Relaxed point defects in CaZn3Cd2 (Cmmm)

Each is one defect in a periodic cell, named by the atoms that it adds and removes. Nearby atoms may have rearranged, and its site needn't be the most stable one. Unless it was free, the lattice is the bulk crystal's, which may come from another functional.

One Zn vacancy (Ca8Cd16Zn23), relaxed in r2SCAN:
47
Lattice="5.8342 0 8.6906 -5.8342 0 8.6906 -5.8342 -9.4181 0" pbc="T T T"
Cd -4.398 -7.031 2.101
Cd -1.458 -2.363 2.166
Ca -5.834 -9.413 4.315
Zn -2.917 -8.026 4.345
Zn -5.834 -6.089 4.316
Ca -2.917 -4.716 4.345
Zn 0 -3.354 4.346
Zn -2.917 -1.376 4.345
Zn -8.794 -9.41 6.515
Zn -2.874 -9.41 6.515
Cd -7.302 -7.067 6.507
Cd -4.366 -7.067 6.507
Zn -5.834 -4.722 6.517
Cd -4.376 -2.363 6.525
Cd -1.46 -2.36 6.503
Cd 1.46 -2.36 6.503
Cd -1.436 -7.031 6.59
Zn 0 -4.723 6.598
Ca -5.834 -9.393 8.691
Ca 0 -9.411 8.691
Zn -8.764 -8.039 8.691
Zn -2.905 -8.039 8.691
Zn -5.834 -6.102 8.691
Ca -2.843 -4.733 8.691
Ca 2.843 -4.733 8.691
Zn -5.834 -3.355 8.691
Zn 0 -3.279 8.691
Zn -2.893 -1.375 8.691
Zn 2.893 -1.375 8.691
Cd -1.436 -7.031 10.791
Zn 0 -4.723 10.783
Zn -8.794 -9.41 10.866
Zn -2.874 -9.41 10.866
Cd -7.302 -7.067 10.874
Cd -4.366 -7.067 10.874
Zn -5.834 -4.722 10.864
Cd -4.376 -2.363 10.856
Cd -1.46 -2.36 10.878
Cd 1.46 -2.36 10.878
Zn -2.917 -8.026 13.036
Ca -2.917 -4.716 13.036
Zn 0 -3.354 13.035
Zn -2.917 -1.376 13.036
Ca -5.834 -9.413 13.066
Zn -5.834 -6.089 13.065
Cd -1.458 -2.363 15.215
Cd -4.398 -7.031 15.281
